Relaxed structures: Pnma Co2Si(101) on P63/mmc Ru(10-10)

3 cells of Co2Si(101) on 8 of Ru(10-10), with [10-1] along [0001]; the film is strained by +0.7% and −1.7% in the plane and +0.6% along its normal. The learned potential PET-MAD placed the film on the substrate, for up to three pairs of terminations. DFT then relaxed up to 6 Å on each side of the interface, with the rest of the substrate held and the rest of the film rigid, and the same atoms of each slab alone.

The interface (72 Co, 80 Ru and 36 Si atoms), relaxed in r2SCAN+rVV10:
188
Lattice="0 8.5338 0 -10.7966 0 0 0 0 35.84" pbc="T T F"
Ru -8.097 3.196 6.879
Ru -5.397 3.196 6.879
Ru -2.698 3.196 6.879
Ru 0.001 3.196 6.879
Ru -8.097 7.463 6.879
Ru -5.397 7.463 6.879
Ru -2.698 7.463 6.879
Ru 0.001 7.463 6.879
Ru -9.445 1.063 7.54
Ru -6.746 1.063 7.54
Ru -4.047 1.063 7.54
Ru -1.348 1.063 7.54
Ru -9.445 5.33 7.54
Ru -6.746 5.33 7.54
Ru -4.047 5.33 7.54
Ru -1.348 5.33 7.54
Ru -9.448 3.199 9.064
Ru -6.749 3.199 9.064
Ru -4.05 3.199 9.064
Ru -1.35 3.199 9.064
Ru -9.448 7.466 9.064
Ru -6.749 7.466 9.064
Ru -4.05 7.466 9.064
Ru -1.35 7.466 9.064
Ru -8.098 1.065 9.834
Ru -5.399 1.065 9.834
Ru -2.699 1.065 9.834
Ru 0 1.065 9.834
Ru -8.098 5.332 9.834
Ru -5.399 5.332 9.834
Ru -2.699 5.332 9.834
Ru 0 5.332 9.834
Ru -8.098 3.2 11.418
Ru -5.399 3.2 11.418
Ru -2.7 3.2 11.418
Ru -0.001 3.2 11.418
Ru -8.098 7.466 11.418
Ru -5.399 7.466 11.418
Ru -2.7 7.466 11.418
Ru -0.001 7.466 11.418
Ru -9.448 1.061 12.178
Ru -6.754 1.072 12.17
Ru -4.049 1.087 12.168
Ru -1.345 1.072 12.169
Ru -9.447 5.331 12.175
Ru -6.745 5.326 12.188
Ru -4.049 5.321 12.185
Ru -1.353 5.327 12.188
Ru -6.742 7.464 13.745
Ru -4.049 7.468 13.704
Ru -1.356 7.465 13.745
Ru -9.447 3.191 13.767
Ru -6.756 3.201 13.787
Ru -4.049 3.222 13.807
Ru -1.341 3.201 13.787
Ru -9.447 7.453 13.775
Ru -5.391 1.074 14.448
Ru -2.707 1.075 14.448
Ru -8.098 1.058 14.516
Ru 0 1.058 14.517
Ru -10.787 5.32 14.508
Ru -8.108 5.32 14.509
Ru -5.396 5.335 14.523
Ru -2.702 5.335 14.522
Ru -5.384 7.508 15.94
Ru -2.713 7.507 15.94
Ru -10.769 3.162 16.085
Ru -8.126 3.162 16.085
Ru -5.413 3.21 16.106
Ru -2.684 3.209 16.105
Ru -10.784 7.42 16.073
Ru -8.111 7.42 16.071
Ru -9.446 0.924 16.811
Ru -6.712 0.996 16.76
Ru -1.385 0.994 16.76
Ru -4.048 1.137 16.793
Ru -9.448 5.33 16.822
Ru -6.743 5.377 16.812
Ru -1.354 5.375 16.81
Ru -4.048 5.494 17.038
Si -4.044 3.408 18.325
Co -5.833 7.307 18.259
Co -2.251 7.309 18.258
Co -9.442 7.389 18.269
Si -7.591 3.678 18.46
Si -0.494 3.683 18.461
Co -9.442 2.443 18.628
Co -5.876 2.24 18.675
Co -2.209 2.243 18.675
Co -7.66 0.41 18.803
Co -0.425 0.412 18.802
Co -4.042 0.344 18.864
Co -5.735 4.85 19.05
Co -2.352 4.851 19.049
Co -9.44 4.916 19.136
Si -7.633 6.464 19.207
Si -0.452 6.464 19.207
Si -4.042 6.559 19.39
Si -9.441 0.527 20.129
Si -5.861 0.419 20.157
Si -2.224 0.42 20.157
Co -7.658 2.186 20.438
Co -4.042 2.16 20.443
Co -0.427 2.186 20.439
Co -7.605 4.819 20.794
Co -0.479 4.819 20.793
Co -9.441 6.692 20.759
Co -5.873 6.655 20.779
Co -2.212 6.655 20.778
Co -4.043 4.831 20.879
Si -9.441 3.481 21.005
Si -5.828 3.463 20.984
Si -2.256 3.464 20.984
Co -4.042 8.318 21.372
Co -7.663 8.351 21.357
Co -0.422 8.351 21.356
Co -9.441 1.505 22.179
Co -5.84 1.494 22.169
Co -2.245 1.495 22.169
Si -7.644 6.357 22.494
Si -4.042 6.356 22.532
Si -0.44 6.358 22.493
Co -7.639 3.182 22.692
Co -4.042 3.174 22.697
Co -0.446 3.182 22.692
Co -9.441 5.027 22.671
Co -5.849 5.015 22.694
Co -2.235 5.015 22.693
Co -9.441 7.659 23.029
Co -5.85 7.66 23.03
Co -2.234 7.66 23.03
Si -7.641 0.863 23.361
Si -4.043 0.862 23.363
Si -0.444 0.863 23.361
Si -9.441 3.183 24.1
Si -5.842 3.183 24.1
Si -2.243 3.183 24.1
Co -7.64 4.916 24.44
Co -4.042 4.916 24.44
Co -0.443 4.916 24.44
Co -9.441 0.859 24.744
Co -5.842 0.859 24.744
Co -2.244 0.859 24.744
Co -7.641 7.558 24.795
Co -4.043 7.558 24.795
Co -0.444 7.558 24.795
Si -9.44 6.224 24.934
Si -5.841 6.224 24.934
Si -2.242 6.224 24.934
Co -7.642 2.542 25.249
Co -4.043 2.542 25.249
Co -0.444 2.542 25.249
Co -9.441 4.257 26.114
Co -5.842 4.257 26.114
Co -2.243 4.257 26.114
Si -7.641 0.582 26.491
Si -4.042 0.582 26.491
Si -0.443 0.582 26.491
Co -9.442 7.774 26.64
Co -5.843 7.774 26.64
Co -2.244 7.774 26.64
Co -7.641 5.922 26.689
Co -4.042 5.922 26.689
Co -0.443 5.922 26.689
Co -9.44 1.905 26.939
Co -5.841 1.905 26.939
Co -2.243 1.905 26.939
Si -7.64 3.558 27.262
Si -4.042 3.558 27.262
Si -0.443 3.558 27.262
Si -9.44 6.117 28.227
Si -5.841 6.117 28.227
Si -2.242 6.117 28.227
Co -7.641 7.651 28.421
Co -4.043 7.651 28.421
Co -0.444 7.651 28.421
Co -9.439 3.632 28.623
Co -5.84 3.632 28.623
Co -2.241 3.632 28.623
Co -7.641 1.755 28.676
Co -4.042 1.755 28.676
Co -0.443 1.755 28.676
Si -9.44 0.45 28.779
Si -5.841 0.45 28.779
Si -2.243 0.45 28.779
Co -7.641 5.047 29
Co -4.042 5.047 29
Co -0.443 5.047 29

The strained slab of Pnma Co2Si(101) alone (72 Co and 36 Si atoms), relaxed in r2SCAN+rVV10:
108
Lattice="0 8.5338 0 -10.7966 0 0 0 0 24" pbc="T T F"
Co -9.438 7.589 6.714
Co -5.839 7.589 6.714
Co -2.24 7.589 6.714
Si -7.638 3.621 6.849
Si -4.04 3.62 6.849
Si -0.441 3.621 6.849
Co -7.639 0.415 7.105
Co -4.04 0.415 7.105
Co -0.441 0.415 7.105
Co -9.438 2.303 7.065
Co -5.839 2.303 7.065
Co -2.24 2.303 7.065
Co -9.438 4.91 7.314
Co -5.839 4.91 7.313
Co -2.24 4.91 7.313
Si -7.638 6.423 7.406
Si -4.04 6.424 7.408
Si -0.441 6.424 7.407
Si -9.438 0.499 8.472
Si -5.839 0.499 8.472
Si -2.24 0.499 8.472
Co -7.639 2.156 8.763
Co -4.04 2.156 8.763
Co -0.441 2.156 8.763
Co -9.438 6.67 9.02
Co -5.839 6.669 9.02
Co -2.24 6.669 9.02
Co -7.638 4.844 9.091
Co -4.04 4.844 9.091
Co -0.441 4.844 9.091
Si -9.438 3.489 9.225
Si -5.839 3.489 9.225
Si -2.24 3.489 9.225
Co -7.638 8.352 9.629
Co -4.04 8.351 9.629
Co -0.441 8.351 9.629
Co -9.438 1.529 10.474
Co -5.839 1.529 10.474
Co -2.24 1.529 10.474
Si -7.638 6.375 10.769
Si -4.04 6.375 10.769
Si -0.441 6.375 10.769
Co -9.438 5.038 10.944
Co -5.839 5.038 10.944
Co -2.24 5.038 10.944
Co -7.638 3.206 10.966
Co -4.04 3.206 10.966
Co -0.441 3.206 10.966
Co -9.438 7.67 11.297
Co -5.839 7.67 11.297
Co -2.24 7.67 11.297
Si -7.639 0.869 11.638
Si -4.04 0.868 11.638
Si -0.441 0.868 11.638
Si -9.438 3.198 12.37
Si -5.839 3.198 12.37
Si -2.24 3.198 12.37
Co -7.638 4.93 12.71
Co -4.039 4.93 12.71
Co -0.44 4.93 12.71
Co -9.438 0.874 13.015
Co -5.84 0.874 13.015
Co -2.241 0.874 13.015
Co -7.639 7.573 13.066
Co -4.04 7.573 13.066
Co -0.441 7.573 13.066
Si -9.437 6.239 13.204
Si -5.838 6.239 13.204
Si -2.24 6.239 13.204
Co -7.639 2.557 13.519
Co -4.04 2.557 13.519
Co -0.441 2.557 13.519
Co -9.438 4.272 14.384
Co -5.839 4.272 14.384
Co -2.24 4.272 14.384
Si -7.638 0.597 14.761
Si -4.039 0.597 14.761
Si -0.44 0.597 14.761
Co -9.439 7.788 14.91
Co -5.84 7.788 14.91
Co -2.241 7.788 14.91
Co -7.638 5.937 14.959
Co -4.039 5.937 14.959
Co -0.441 5.937 14.959
Co -9.438 1.92 15.21
Co -5.839 1.92 15.21
Co -2.24 1.92 15.21
Si -7.638 3.572 15.533
Si -4.039 3.572 15.533
Si -0.44 3.572 15.533
Si -9.437 6.132 16.497
Si -5.838 6.132 16.497
Si -2.24 6.132 16.497
Co -7.639 7.665 16.691
Co -4.04 7.665 16.691
Co -0.441 7.665 16.691
Co -7.638 1.77 16.946
Co -4.04 1.77 16.946
Co -0.441 1.77 16.946
Co -9.436 3.647 16.893
Co -5.837 3.647 16.893
Co -2.238 3.647 16.893
Si -9.438 0.465 17.049
Si -5.839 0.465 17.049
Si -2.24 0.465 17.049
Co -7.638 5.061 17.271
Co -4.039 5.061 17.271
Co -0.441 5.061 17.271

The interface (72 Co, 80 Ru and 36 Si atoms), relaxed in r2SCAN+rVV10:
188
Lattice="0 8.5338 0 -10.7966 0 0 0 0 35.84" pbc="T T F"
Ru -8.097 3.196 6.808
Ru -5.397 3.196 6.808
Ru -2.698 3.196 6.808
Ru 0.001 3.196 6.808
Ru -8.097 7.463 6.808
Ru -5.397 7.463 6.808
Ru -2.698 7.463 6.808
Ru 0.001 7.463 6.808
Ru -9.445 1.063 7.47
Ru -6.746 1.063 7.47
Ru -4.047 1.063 7.47
Ru -1.348 1.063 7.47
Ru -9.445 5.33 7.47
Ru -6.746 5.33 7.47
Ru -4.047 5.33 7.47
Ru -1.348 5.33 7.47
Ru -9.448 3.199 8.993
Ru -6.749 3.199 8.993
Ru -4.05 3.199 8.993
Ru -1.35 3.199 8.993
Ru -9.448 7.466 8.993
Ru -6.749 7.466 8.993
Ru -4.05 7.466 8.993
Ru -1.35 7.466 8.993
Ru -8.098 1.065 9.763
Ru -5.399 1.065 9.763
Ru -2.699 1.065 9.763
Ru 0 1.065 9.763
Ru -8.098 5.332 9.763
Ru -5.399 5.332 9.763
Ru -2.699 5.332 9.763
Ru 0 5.332 9.763
Ru -8.098 3.2 11.347
Ru -5.399 3.2 11.347
Ru -2.7 3.2 11.347
Ru -0.001 3.2 11.347
Ru -8.098 7.466 11.347
Ru -5.399 7.466 11.347
Ru -2.7 7.466 11.347
Ru -0.001 7.466 11.347
Ru -9.454 1.063 12.105
Ru -6.748 1.064 12.098
Ru -4.042 1.063 12.105
Ru -1.35 1.065 12.096
Ru -9.45 5.338 12.101
Ru -6.748 5.332 12.101
Ru -4.046 5.338 12.101
Ru -1.35 5.339 12.098
Ru -9.454 3.201 13.686
Ru -6.748 3.215 13.687
Ru -4.042 3.201 13.686
Ru -1.35 3.193 13.686
Ru -9.447 7.468 13.707
Ru -6.748 7.455 13.7
Ru -4.049 7.468 13.708
Ru -1.35 7.482 13.71
Ru -8.078 1.073 14.407
Ru -5.417 1.073 14.407
Ru -2.693 1.076 14.438
Ru -0.006 1.075 14.438
Ru -8.093 5.336 14.396
Ru -5.403 5.336 14.396
Ru -2.679 5.342 14.435
Ru -0.02 5.343 14.434
Ru -8.122 3.234 15.955
Ru -5.374 3.234 15.954
Ru -2.661 3.203 16
Ru -0.037 3.203 15.999
Ru -8.079 7.422 16.013
Ru -5.416 7.422 16.014
Ru -2.671 7.504 16.031
Ru -0.028 7.503 16.03
Ru -9.393 1.008 16.642
Ru -4.103 1.008 16.644
Ru -9.447 5.371 16.647
Ru -4.048 5.371 16.647
Ru -6.748 1.026 16.67
Ru -1.349 5.375 16.718
Ru -1.349 1.027 16.898
Ru -6.747 5.352 16.862
Si -6.745 2.886 18.01
Si -10.325 2.298 18.283
Si -3.166 2.296 18.284
Co -1.347 3.628 18.36
Co -1.347 7.204 18.441
Co -8.598 4.041 18.471
Co -4.893 4.04 18.471
Co -8.529 6.543 18.614
Co -4.961 6.543 18.614
Co -6.745 8.277 18.642
Co -10.222 8.463 18.631
Co -3.268 8.463 18.631
Si -10.563 5.364 18.811
Si -2.928 5.364 18.81
Co -8.369 1.632 19.132
Co -5.122 1.632 19.133
Si -6.745 5.275 19.207
Co -1.347 1.402 19.36
Co -6.745 3.29 20.205
Co -10.334 3.383 20.176
Co -3.155 3.383 20.176
Si -8.524 8.159 20.27
Si -4.965 8.159 20.27
Co -1.347 5.036 20.502
Co -10.328 6.823 20.544
Co -3.162 6.823 20.544
Si -1.346 8.1 20.583
Co -8.559 5.013 20.664
Co -4.931 5.014 20.663
Co -6.745 6.866 20.71
Co -10.288 0.919 20.913
Co -6.745 0.89 20.931
Co -3.201 0.919 20.913
Si -8.544 2.605 21.269
Si -4.945 2.605 21.269
Si -1.346 2.696 21.288
Si -10.373 5.021 22.022
Si -6.745 4.968 22.037
Si -3.117 5.021 22.022
Co -8.573 6.738 22.35
Co -4.916 6.738 22.35
Co -1.346 6.685 22.351
Co -8.539 0.835 22.71
Co -4.95 0.835 22.71
Co -1.346 0.84 22.671
Co -10.345 2.679 22.678
Co -6.745 2.659 22.692
Co -3.144 2.679 22.678
Si -10.348 8.034 22.866
Si -6.745 8.021 22.887
Si -3.141 8.034 22.866
Co -8.556 4.358 23.208
Co -4.933 4.358 23.208
Co -1.346 4.35 23.231
Co -10.344 6.034 24.068
Co -6.745 6.034 24.068
Co -3.146 6.034 24.068
Si -8.543 2.376 24.41
Si -4.945 2.376 24.41
Si -1.346 2.376 24.41
Co -10.343 1.04 24.573
Co -6.744 1.04 24.573
Co -3.145 1.04 24.573
Co -8.545 7.731 24.58
Co -4.946 7.731 24.58
Co -1.347 7.731 24.58
Co -10.344 3.681 24.921
Co -6.745 3.681 24.921
Co -3.146 3.681 24.921
Si -8.544 5.414 25.242
Si -4.945 5.414 25.242
Si -1.346 5.414 25.242
Si -10.343 7.722 25.943
Si -6.745 7.722 25.943
Si -3.146 7.722 25.943
Co -8.543 0.932 26.322
Co -4.944 0.932 26.322
Co -1.345 0.932 26.322
Co -8.545 3.599 26.675
Co -4.946 3.599 26.675
Co -1.347 3.599 26.675
Co -10.343 5.391 26.661
Co -6.745 5.391 26.661
Co -3.146 5.391 26.661
Si -10.342 2.239 26.851
Si -6.743 2.239 26.851
Si -3.144 2.239 26.851
Co -8.544 7.055 27.11
Co -4.945 7.055 27.11
Co -1.347 7.055 27.11
Co -10.344 0.233 27.956
Co -6.745 0.233 27.956
Co -3.147 0.233 27.956
Si -8.544 5.118 28.438
Si -4.945 5.118 28.438
Si -1.346 5.118 28.438
Co -8.54 1.927 28.452
Co -4.941 1.927 28.452
Co -1.343 1.927 28.452
Co -10.344 3.794 28.485
Co -6.745 3.794 28.485
Co -3.146 3.794 28.485
Co -10.344 6.519 28.797
Co -6.745 6.519 28.797
Co -3.146 6.519 28.797
Si -8.544 8.17 29.089
Si -4.945 8.17 29.089
Si -1.347 8.17 29.089

The strained slab of Pnma Co2Si(101) alone (72 Co and 36 Si atoms), relaxed in r2SCAN+rVV10:
108
Lattice="0 8.5338 0 -10.7966 0 0 0 0 24" pbc="T T F"
Si -10.34 2.279 6.53
Si -6.741 2.279 6.53
Si -3.142 2.281 6.529
Co -8.541 3.942 6.821
Co -4.943 3.941 6.821
Co -1.34 3.941 6.821
Si -6.741 5.349 7.134
Si -3.142 5.345 7.135
Si -10.34 5.351 7.134
Co -8.539 6.684 7.138
Co -4.94 6.68 7.136
Co -1.345 6.681 7.137
Co -10.339 8.511 7.161
Co -6.743 8.51 7.161
Co -3.14 8.513 7.161
Co -8.54 1.696 7.676
Co -4.941 1.696 7.675
Co -1.343 1.696 7.677
Co -10.34 3.39 8.529
Co -6.741 3.39 8.528
Co -3.142 3.39 8.529
Si -8.54 8.213 8.761
Si -4.941 8.212 8.755
Si -1.343 8.213 8.758
Co -8.54 5.053 8.959
Co -4.941 5.053 8.96
Co -1.343 5.053 8.96
Co -10.34 6.86 8.974
Co -6.74 6.859 8.975
Co -3.142 6.86 8.976
Co -10.34 0.99 9.312
Co -6.74 0.989 9.312
Co -3.143 0.99 9.312
Si -8.54 2.724 9.687
Si -4.942 2.723 9.686
Si -1.343 2.724 9.687
Si -10.34 5.028 10.375
Si -6.741 5.028 10.375
Si -3.142 5.028 10.375
Co -8.54 6.748 10.703
Co -4.942 6.748 10.703
Co -1.342 6.748 10.704
Co -8.54 0.869 11.062
Co -4.941 0.869 11.063
Co -1.343 0.869 11.062
Co -10.339 2.712 11.064
Co -6.741 2.712 11.064
Co -3.142 2.712 11.064
Si -10.34 8.056 11.226
Si -6.741 8.056 11.226
Si -3.142 8.055 11.225
Co -8.54 4.391 11.574
Co -4.941 4.391 11.573
Co -1.342 4.391 11.573
Co -10.34 6.067 12.431
Co -6.741 6.067 12.431
Co -3.142 6.067 12.431
Si -8.54 2.409 12.773
Si -4.941 2.409 12.773
Si -1.342 2.409 12.773
Co -10.339 1.074 12.935
Co -6.74 1.074 12.935
Co -3.141 1.074 12.935
Co -8.541 7.765 12.942
Co -4.942 7.765 12.942
Co -1.343 7.765 12.942
Co -10.34 3.714 13.284
Co -6.741 3.714 13.284
Co -3.142 3.714 13.284
Si -8.54 5.447 13.605
Si -4.941 5.447 13.605
Si -1.342 5.447 13.605
Si -10.34 7.755 14.306
Si -6.741 7.755 14.306
Si -3.142 7.755 14.306
Co -8.539 0.965 14.685
Co -4.94 0.965 14.685
Co -1.341 0.965 14.685
Co -8.541 3.632 15.038
Co -4.942 3.632 15.038
Co -1.343 3.632 15.038
Co -10.339 5.424 15.024
Co -6.741 5.424 15.024
Co -3.142 5.424 15.024
Si -10.338 2.272 15.213
Si -6.74 2.272 15.213
Si -3.141 2.272 15.213
Co -8.54 7.089 15.473
Co -4.942 7.089 15.473
Co -1.343 7.089 15.473
Co -10.341 0.267 16.319
Co -6.742 0.267 16.319
Co -3.143 0.267 16.319
Co -8.537 1.961 16.814
Co -4.938 1.961 16.814
Co -1.339 1.961 16.814
Co -10.34 3.828 16.847
Co -6.741 3.828 16.847
Co -3.142 3.828 16.847
Si -8.54 5.151 16.801
Si -4.941 5.151 16.801
Si -1.342 5.151 16.801
Co -10.34 6.553 17.16
Co -6.741 6.553 17.16
Co -3.142 6.553 17.16
Si -8.54 8.203 17.451
Si -4.942 8.203 17.451
Si -1.343 8.203 17.451

The interface (72 Co, 80 Ru and 36 Si atoms), relaxed in r2SCAN+rVV10:
188
Lattice="0 8.5338 0 -10.7966 0 0 0 0 35.84" pbc="T T F"
Ru -8.097 3.196 6.567
Ru -5.397 3.196 6.567
Ru -2.698 3.196 6.567
Ru 0.001 3.196 6.567
Ru -8.097 7.463 6.567
Ru -5.397 7.463 6.567
Ru -2.698 7.463 6.567
Ru 0.001 7.463 6.567
Ru -9.445 1.063 7.229
Ru -6.746 1.063 7.229
Ru -4.047 1.063 7.229
Ru -1.348 1.063 7.229
Ru -9.445 5.33 7.229
Ru -6.746 5.33 7.229
Ru -4.047 5.33 7.229
Ru -1.348 5.33 7.229
Ru -9.448 3.199 8.753
Ru -6.749 3.199 8.753
Ru -4.05 3.199 8.753
Ru -1.35 3.199 8.753
Ru -9.448 7.466 8.753
Ru -6.749 7.466 8.753
Ru -4.05 7.466 8.753
Ru -1.35 7.466 8.753
Ru -8.098 1.065 9.522
Ru -5.399 1.065 9.522
Ru -2.699 1.065 9.522
Ru 0 1.065 9.522
Ru -8.098 5.332 9.522
Ru -5.399 5.332 9.522
Ru -2.699 5.332 9.522
Ru 0 5.332 9.522
Ru -8.098 3.2 11.107
Ru -5.399 3.2 11.107
Ru -2.7 3.2 11.107
Ru -0.001 3.2 11.107
Ru -8.098 7.466 11.107
Ru -5.399 7.466 11.107
Ru -2.7 7.466 11.107
Ru -0.001 7.466 11.107
Ru -9.448 1.077 11.85
Ru -6.749 1.066 11.852
Ru -4.049 1.065 11.859
Ru -1.35 1.066 11.852
Ru -9.448 5.33 11.874
Ru -6.753 5.331 11.878
Ru -4.049 5.327 11.886
Ru -1.346 5.331 11.878
Ru -9.448 7.471 13.411
Ru -6.761 7.458 13.443
Ru -1.338 7.458 13.443
Ru -9.448 3.23 13.485
Ru -6.752 3.208 13.456
Ru -4.05 3.198 13.472
Ru -1.347 3.208 13.456
Ru -4.05 7.446 13.462
Ru -10.779 1.086 14.152
Ru -8.116 1.086 14.152
Ru -5.408 1.077 14.155
Ru -2.691 1.077 14.155
Ru -10.794 5.338 14.241
Ru -8.102 5.338 14.241
Ru -5.403 5.328 14.194
Ru -2.696 5.328 14.194
Ru -5.438 3.221 15.74
Ru -2.661 3.221 15.74
Ru -10.764 7.479 15.679
Ru -8.131 7.479 15.679
Ru -10.773 3.256 15.831
Ru -8.123 3.256 15.831
Ru -5.368 7.404 15.762
Ru -2.731 7.404 15.761
Ru -6.75 0.935 16.36
Ru -1.349 0.934 16.36
Ru -4.049 0.971 16.386
Ru -9.448 1.115 16.486
Ru -6.76 5.42 16.549
Ru -1.338 5.421 16.549
Ru -4.049 5.294 16.624
Ru -9.448 5.431 16.677
Si -4.048 2.906 17.791
Co -7.6 7.554 18.089
Co -0.495 7.553 18.089
Co -4.049 7.66 18.079
Si -7.592 2.202 18.158
Si -0.505 2.201 18.158
Co -9.447 3.427 18.262
Co -5.94 3.849 18.342
Co -2.156 3.848 18.342
Co -5.539 1.26 18.423
Co -2.559 1.26 18.423
Co -9.446 0.762 18.69
Si -7.717 5.317 18.759
Si -0.379 5.316 18.759
Si -4.048 5.396 18.941
Si -9.446 7.253 19.444
Si -5.825 7.622 19.513
Si -2.272 7.622 19.512
Co -7.494 0.737 19.945
Co -0.603 0.736 19.945
Co -4.048 0.667 20.119
Co -4.048 3.373 20.127
Co -7.625 3.431 20.196
Co -0.472 3.431 20.196
Co -9.447 5.142 20.218
Co -5.862 5.246 20.282
Co -2.235 5.246 20.282
Si -9.447 2.121 20.484
Si -5.821 2.077 20.549
Si -2.275 2.077 20.549
Co -7.623 6.893 20.704
Co -4.048 6.915 20.739
Co -0.474 6.893 20.704
Co -9.447 0.028 21.408
Co -5.871 0.042 21.679
Co -2.225 0.042 21.679
Si -4.048 4.92 21.917
Si -7.65 4.941 21.971
Si -0.446 4.941 21.971
Co -7.662 1.735 22.144
Co -0.434 1.735 22.144
Co -4.048 1.755 22.179
Co -9.446 3.596 22.16
Co -5.85 3.611 22.159
Co -2.246 3.611 22.159
Co -9.447 6.248 22.441
Co -5.844 6.237 22.482
Co -2.252 6.237 22.482
Si -7.697 7.953 22.781
Si -4.048 7.967 22.822
Si -0.4 7.953 22.781
Si -9.446 1.755 23.553
Si -5.847 1.755 23.553
Si -2.248 1.755 23.553
Co -7.647 3.47 23.887
Co -4.048 3.47 23.887
Co -0.449 3.47 23.887
Co -7.647 6.137 24.23
Co -4.048 6.137 24.23
Co -0.449 6.137 24.23
Co -9.447 7.977 24.213
Co -5.848 7.977 24.213
Co -2.249 7.977 24.213
Si -9.446 4.787 24.366
Si -5.847 4.787 24.366
Si -2.248 4.787 24.366
Co -7.647 1.132 24.751
Co -4.048 1.132 24.751
Co -0.449 1.132 24.751
Co -9.446 2.801 25.579
Co -5.847 2.801 25.579
Co -2.248 2.801 25.579
Si -7.646 7.683 25.956
Si -4.047 7.683 25.956
Si -0.448 7.683 25.956
Co -7.647 4.511 26.063
Co -4.048 4.511 26.063
Co -0.449 4.511 26.063
Co -9.446 6.344 26.088
Co -5.847 6.344 26.088
Co -2.248 6.344 26.088
Co -9.446 0.462 26.448
Co -5.847 0.462 26.448
Co -2.248 0.462 26.448
Si -7.646 2.171 26.811
Si -4.047 2.171 26.811
Si -0.448 2.171 26.811
Si -9.445 4.421 27.39
Si -5.846 4.421 27.39
Si -2.247 4.421 27.39
Co -7.647 6.167 27.87
Co -4.048 6.167 27.87
Co -0.449 6.167 27.87
Co -7.647 0.289 28.134
Co -4.048 0.289 28.134
Co -0.449 0.289 28.134
Co -9.444 2.189 28.16
Co -5.846 2.189 28.16
Co -2.247 2.189 28.16
Si -9.446 7.477 28.304
Si -5.847 7.477 28.304
Si -2.248 7.477 28.304
Co -7.645 3.819 28.559
Co -4.046 3.819 28.559
Co -0.448 3.819 28.559
Co -9.445 5.422 29.323
Co -5.846 5.422 29.323
Co -2.247 5.422 29.323

The strained slab of Pnma Co2Si(101) alone (72 Co and 36 Si atoms), relaxed in r2SCAN+rVV10:
108
Lattice="0 8.5338 0 -10.7966 0 0 0 0 25.6" pbc="T T F"
Si -7.646 2.255 7.174
Si -4.047 2.254 7.174
Si -0.448 2.255 7.174
Co -9.445 0.949 7.307
Co -5.847 0.949 7.307
Co -2.247 0.949 7.307
Co -7.646 7.587 7.3
Co -4.047 7.587 7.299
Co -0.448 7.587 7.3
Co -9.445 3.616 7.559
Co -5.846 3.616 7.559
Co -2.248 3.616 7.559
Si -7.646 5.342 7.874
Si -4.047 5.343 7.874
Si -0.448 5.342 7.874
Si -9.445 7.574 8.611
Si -5.847 7.573 8.611
Si -2.248 7.573 8.611
Co -7.646 0.762 9.001
Co -4.047 0.762 9.001
Co -0.448 0.762 9.001
Co -7.646 3.47 9.312
Co -4.047 3.47 9.312
Co -0.448 3.47 9.312
Co -9.445 5.27 9.322
Co -5.846 5.27 9.322
Co -2.248 5.27 9.322
Si -9.445 2.096 9.435
Si -5.846 2.096 9.435
Si -2.248 2.096 9.435
Co -7.646 6.926 9.831
Co -4.047 6.926 9.831
Co -0.448 6.926 9.831
Co -9.445 0.108 10.665
Co -5.847 0.108 10.665
Co -2.248 0.108 10.665
Si -7.646 4.97 11.04
Si -4.047 4.97 11.04
Si -0.448 4.97 11.04
Co -7.646 1.787 11.189
Co -4.047 1.787 11.189
Co -0.448 1.787 11.189
Co -9.445 3.609 11.178
Co -5.846 3.609 11.178
Co -2.248 3.609 11.178
Co -9.445 6.283 11.535
Co -5.846 6.283 11.535
Co -2.248 6.283 11.535
Si -7.646 8.008 11.859
Si -4.047 8.008 11.859
Si -0.449 8.008 11.859
Si -9.445 1.787 12.597
Si -5.846 1.787 12.597
Si -2.247 1.787 12.597
Co -7.646 3.502 12.932
Co -4.047 3.502 12.932
Co -0.448 3.502 12.932
Co -7.646 6.169 13.274
Co -4.047 6.169 13.274
Co -0.448 6.169 13.274
Co -9.446 8.009 13.258
Co -5.847 8.009 13.258
Co -2.248 8.009 13.258
Si -9.445 4.819 13.411
Si -5.846 4.819 13.411
Si -2.247 4.819 13.411
Co -7.646 1.164 13.796
Co -4.047 1.164 13.796
Co -0.448 1.164 13.796
Co -9.445 2.834 14.624
Co -5.846 2.834 14.624
Co -2.247 2.834 14.624
Si -7.645 7.715 15.001
Si -4.046 7.715 15.001
Si -0.447 7.715 15.001
Co -7.646 4.544 15.107
Co -4.047 4.544 15.107
Co -0.448 4.544 15.107
Co -9.445 6.376 15.133
Co -5.846 6.376 15.133
Co -2.247 6.376 15.133
Co -9.445 0.494 15.493
Co -5.846 0.494 15.493
Co -2.247 0.494 15.493
Si -7.644 2.204 15.856
Si -4.045 2.204 15.856
Si -0.447 2.204 15.856
Si -9.444 4.453 16.435
Si -5.845 4.453 16.435
Si -2.246 4.453 16.435
Co -7.646 6.199 16.915
Co -4.047 6.199 16.915
Co -0.448 6.199 16.915
Co -7.646 0.321 17.179
Co -4.047 0.321 17.179
Co -0.448 0.321 17.179
Co -9.443 2.221 17.205
Co -5.844 2.221 17.205
Co -2.246 2.221 17.205
Si -9.445 7.51 17.349
Si -5.846 7.51 17.349
Si -2.247 7.51 17.349
Co -7.644 3.852 17.603
Co -4.045 3.852 17.603
Co -0.446 3.852 17.603
Co -9.444 5.454 18.368
Co -5.845 5.454 18.368
Co -2.246 5.454 18.368
